Relaxed structures: P-3m1 Sm2O2S(0001) on R-3m Ba3Nb2O8(0001)

7 cells of Sm2O2S(0001) on 3 of Ba3Nb2O8(0001), with [1-540] along [10-10]; the film is strained by +1.0% and +1.0% in the plane and −0.7% along its normal. The learned potential PET-MAD placed the film on the substrate, for up to three pairs of terminations. DFT then relaxed up to 6 Å on each side of the interface, with the rest of the substrate held and the rest of the film rigid, and the same atoms of each slab alone.

The interface (27 Ba, 18 Nb, 114 O, 21 S and 42 Sm atoms), relaxed in r2SCAN+rVV10:
222
Lattice="0 10.4028 0 -9.0091 -5.2014 0 0 0 53.76" pbc="T T F"
Ba -6.009 -0.001 6.821
Ba -0.003 -0.001 6.821
Ba -3.006 5.2 6.821
O -7.261 -2.261 7.422
O -3.414 0.047 7.398
O -7.341 2.223 7.412
O -1.335 2.223 7.412
O -4.258 2.94 7.422
O -6.417 5.249 7.398
O -0.411 5.249 7.398
O -4.338 7.424 7.412
O -1.255 8.142 7.422
Nb -3.003 1.732 8.032
Nb -6.006 6.933 8.032
Nb 0 6.933 8.032
O -5.997 -0.011 9.255
O -9.001 5.19 9.255
O -2.994 5.19 9.255
Ba -3.01 -1.724 9.471
Ba -6.013 3.478 9.471
Ba -0.007 3.478 9.471
O -9.002 1.703 9.879
O -2.996 1.703 9.879
O -5.999 6.904 9.879
Nb -6.006 0 11.101
Nb 0 0 11.101
Nb -3.003 5.202 11.101
O -7.514 -0.871 11.716
O -4.498 -0.871 11.716
O -1.508 -0.871 11.716
O -6.006 1.741 11.716
O 0 1.741 11.716
O -7.501 4.331 11.716
O -4.511 4.331 11.716
O -1.495 4.331 11.716
O -3.003 6.943 11.716
Ba -6.006 -3.468 12.412
Ba -3.003 1.734 12.412
Ba 0 6.935 12.412
Ba -3.003 -1.734 13.807
Ba -6.006 3.468 13.807
Ba 0 3.468 13.807
O -7.501 -4.331 14.504
O -6.006 -1.741 14.504
O -7.514 0.871 14.504
O -4.498 0.871 14.504
O -1.508 0.871 14.504
O -3.003 3.46 14.504
O -4.511 6.072 14.504
O -1.495 6.072 14.504
O 0 8.662 14.504
Nb -6.006 0 15.128
Nb 0 0 15.128
Nb -3.003 5.201 15.128
O -3.003 -1.734 16.368
O -6.006 3.468 16.368
O 0 3.468 16.368
Ba -6.006 -3.468 16.668
Ba -3.003 1.734 16.668
Ba 0 6.935 16.668
O -6.006 0 16.968
O 0 0 16.968
O -3.003 5.201 16.968
Nb -3.003 -1.734 18.207
Nb -6.006 3.468 18.207
Nb 0 3.468 18.207
O -7.501 -2.604 18.832
O -4.511 -2.604 18.832
O -3.003 0.007 18.832
O -7.514 2.597 18.832
O -4.498 2.597 18.832
O -1.508 2.597 18.832
O -6.006 5.209 18.832
O 0 5.209 18.832
O -1.495 7.798 18.832
Ba -6.006 0 19.529
Ba 0 0 19.529
Ba -3.003 5.201 19.529
Ba -6.006 -3.468 20.923
Ba -3.003 1.734 20.923
Ba 0 6.935 20.923
O -7.501 -0.863 21.62
O -4.511 -0.863 21.62
O -1.495 -0.863 21.62
O -6.006 1.726 21.62
O 0 1.726 21.62
O -7.514 4.338 21.62
O -4.498 4.338 21.62
O -1.508 4.338 21.62
O -3.003 6.928 21.62
Nb -3.011 -1.736 22.241
Nb -6 3.458 22.237
Nb 0 3.474 22.239
O -5.96 -2.81 23.502
O -3.498 1.345 23.496
O -8.733 1.285 23.598
Ba -6.021 0.034 23.71
Ba -0.007 10.395 23.765
Ba -2.785 5.316 23.929
O -6.06 3.406 24.065
O -0.175 3.435 24.065
O -2.878 8.493 24.065
Nb -6.049 -3.134 25.322
Nb -3.211 1.5 25.316
Nb -8.692 1.656 25.424
O -7.423 -4.286 25.635
O -1.562 0.831 25.701
O -8.95 3.433 25.699
O -3.198 3.282 25.854
O -4.512 6.403 25.915
O -6.46 -1.571 26.25
O -7.084 1.204 26.237
O -1.131 5.996 26.221
O -4.393 0.407 26.25
Ba -0.4 3.179 26.521
Ba -5.89 3.994 26.48
Ba -2.551 8.487 26.532
Sm -5.994 0.015 27.954
O -8.296 -0.839 28.638
O -5.592 2.452 28.639
O -4.114 -1.543 28.653
O -1.643 1.583 28.905
O -3.03 5.207 28.909
O -6.838 5.87 28.898
O -0.531 8.235 28.888
Sm -0.868 5.949 29.386
Sm -3.441 2.997 29.507
Sm -4.711 6.706 29.485
Sm -7.38 3.67 29.639
Sm -8.481 -2.976 29.685
Sm -2.166 -0.624 29.68
S -7.784 1.5 31.348
S -9.008 -5.184 31.425
S -6.403 -2.25 31.373
S -3.843 0.81 31.372
S -1.267 3.764 31.361
S -5.15 4.455 31.371
S -2.594 7.451 31.36
Sm -4.296 -1.459 33.236
Sm -8.139 -0.719 33.232
Sm -5.589 2.236 33.233
Sm -1.728 1.516 33.264
Sm -3.004 5.221 33.253
Sm -6.851 5.97 33.263
Sm -0.431 8.174 33.256
O -8.581 -2.954 33.843
O -2.146 -0.724 33.843
O -6.007 0.019 33.843
O -3.433 2.991 33.843
O -7.294 3.734 33.843
O -0.859 5.963 33.843
O -4.72 6.706 33.843
O -4.291 -1.468 35.563
O -8.152 -0.725 35.563
O -1.717 1.504 35.563
O -5.578 2.247 35.563
O -3.004 5.22 35.563
O -6.865 5.963 35.563
O -0.43 8.192 35.563
Sm -8.581 -2.954 36.16
Sm -2.146 -0.724 36.16
Sm -6.007 0.019 36.16
Sm -3.433 2.991 36.16
Sm -7.294 3.734 36.16
Sm -0.859 5.963 36.16
Sm -4.72 6.706 36.16
S -6.435 -2.211 38.042
S 0 0.018 38.042
S -3.861 0.761 38.042
S -7.722 1.505 38.042
S -1.287 3.734 38.042
S -5.148 4.477 38.042
S -2.574 7.449 38.042
Sm -4.291 -1.468 39.922
Sm -8.152 -0.724 39.922
Sm -1.717 1.505 39.922
Sm -5.578 2.248 39.922
Sm -3.004 5.22 39.922
Sm -6.865 5.963 39.922
Sm -0.43 8.192 39.922
O -8.581 -2.954 40.519
O -2.146 -0.724 40.519
O -6.007 0.019 40.519
O -3.433 2.991 40.519
O -7.294 3.734 40.519
O -0.859 5.963 40.519
O -4.72 6.706 40.519
O -4.291 -1.468 42.239
O -8.152 -0.725 42.239
O -1.717 1.504 42.239
O -5.578 2.247 42.239
O -3.004 5.22 42.239
O -6.865 5.963 42.239
O -0.43 8.192 42.239
Sm -8.585 -2.955 42.769
Sm -2.15 -0.726 42.769
Sm -6.011 0.017 42.769
Sm -3.437 2.989 42.769
Sm -7.298 3.732 42.769
Sm -0.863 5.961 42.769
Sm -4.724 6.704 42.769
S -6.438 -2.21 44.603
S -0.003 0.019 44.603
S -3.864 0.762 44.603
S -7.725 1.505 44.603
S -1.29 3.734 44.603
S -5.151 4.477 44.603
S -2.577 7.449 44.603
Sm -4.293 -1.47 46.44
Sm -8.155 -0.727 46.44
Sm -1.72 1.502 46.44
Sm -5.58 2.245 46.44
Sm -3.006 5.217 46.44
Sm -6.867 5.96 46.44
Sm -0.432 8.189 46.44
O -8.582 -2.955 46.983
O -2.147 -0.726 46.983
O -6.008 0.017 46.983
O -3.434 2.989 46.983
O -7.295 3.732 46.983
O -0.86 5.961 46.983
O -4.721 6.704 46.983

The strained slab of P-3m1 Sm2O2S(0001) alone (42 O, 21 S and 42 Sm atoms), relaxed in r2SCAN+rVV10:
105
Lattice="0 10.4028 0 -9.0091 -5.2014 0 0 0 32" pbc="T T F"
O -6.896 -3.907 6.889
O -4.322 -0.935 6.889
O -8.183 -0.191 6.889
O -1.748 2.038 6.889
O -5.609 2.781 6.889
O -3.035 5.753 6.889
O -0.461 8.725 6.889
Sm -8.612 -2.421 7.464
Sm -2.177 -0.192 7.464
Sm -6.038 0.551 7.464
Sm -3.464 3.524 7.464
Sm -7.325 4.267 7.464
Sm -0.89 6.496 7.464
Sm -4.751 7.239 7.464
S -6.467 -1.678 9.341
S -0.032 0.551 9.341
S -3.893 1.294 9.341
S -7.754 2.038 9.341
S -1.319 4.267 9.341
S -5.18 5.01 9.341
S -2.606 7.982 9.341
Sm -6.896 -3.907 11.212
Sm -4.322 -0.935 11.212
Sm -8.183 -0.192 11.212
Sm -1.748 2.038 11.212
Sm -5.609 2.781 11.212
Sm -3.035 5.753 11.212
Sm -0.461 8.725 11.212
O -8.612 -2.421 11.804
O -2.177 -0.192 11.804
O -6.038 0.551 11.804
O -3.464 3.524 11.804
O -7.325 4.267 11.804
O -0.89 6.496 11.804
O -4.751 7.239 11.804
O -6.896 -3.907 13.523
O -4.322 -0.935 13.523
O -8.183 -0.192 13.523
O -1.748 2.037 13.523
O -5.609 2.78 13.523
O -3.035 5.752 13.523
O -0.461 8.725 13.523
Sm -8.612 -2.421 14.12
Sm -2.177 -0.192 14.12
Sm -6.038 0.551 14.12
Sm -3.464 3.524 14.12
Sm -7.325 4.267 14.12
Sm -0.89 6.496 14.12
Sm -4.751 7.239 14.12
S -6.466 -1.678 16.002
S -0.031 0.551 16.002
S -3.892 1.294 16.002
S -7.753 2.037 16.002
S -1.318 4.266 16.002
S -5.179 5.01 16.002
S -2.605 7.982 16.002
Sm -6.896 -3.907 17.883
Sm -4.322 -0.935 17.883
Sm -8.183 -0.192 17.883
Sm -1.748 2.038 17.883
Sm -5.609 2.781 17.883
Sm -3.035 5.753 17.883
Sm -0.461 8.725 17.883
O -8.612 -2.421 18.48
O -2.177 -0.192 18.48
O -6.038 0.551 18.48
O -3.464 3.524 18.48
O -7.325 4.267 18.48
O -0.89 6.496 18.48
O -4.751 7.239 18.48
O -6.896 -3.907 20.199
O -4.322 -0.935 20.199
O -8.183 -0.192 20.199
O -1.748 2.037 20.199
O -5.609 2.78 20.199
O -3.035 5.752 20.199
O -0.461 8.725 20.199
Sm -8.616 -2.423 20.73
Sm -2.181 -0.194 20.73
Sm -6.042 0.55 20.73
Sm -3.468 3.522 20.73
Sm -7.329 4.265 20.73
Sm -0.894 6.494 20.73
Sm -4.755 7.237 20.73
S -6.469 -1.678 22.563
S -0.034 0.552 22.563
S -3.895 1.295 22.563
S -7.756 2.038 22.563
S -1.321 4.267 22.563
S -5.182 5.01 22.563
S -2.608 7.982 22.563
Sm -6.899 -3.91 24.401
Sm -4.325 -0.938 24.401
Sm -8.186 -0.195 24.401
Sm -1.751 2.035 24.401
Sm -5.612 2.778 24.401
Sm -3.038 5.75 24.401
Sm -0.464 8.722 24.401
O -8.613 -2.423 24.944
O -2.178 -0.193 24.944
O -6.039 0.55 24.944
O -3.465 3.522 24.944
O -7.326 4.265 24.944
O -0.891 6.494 24.944
O -4.752 7.237 24.944
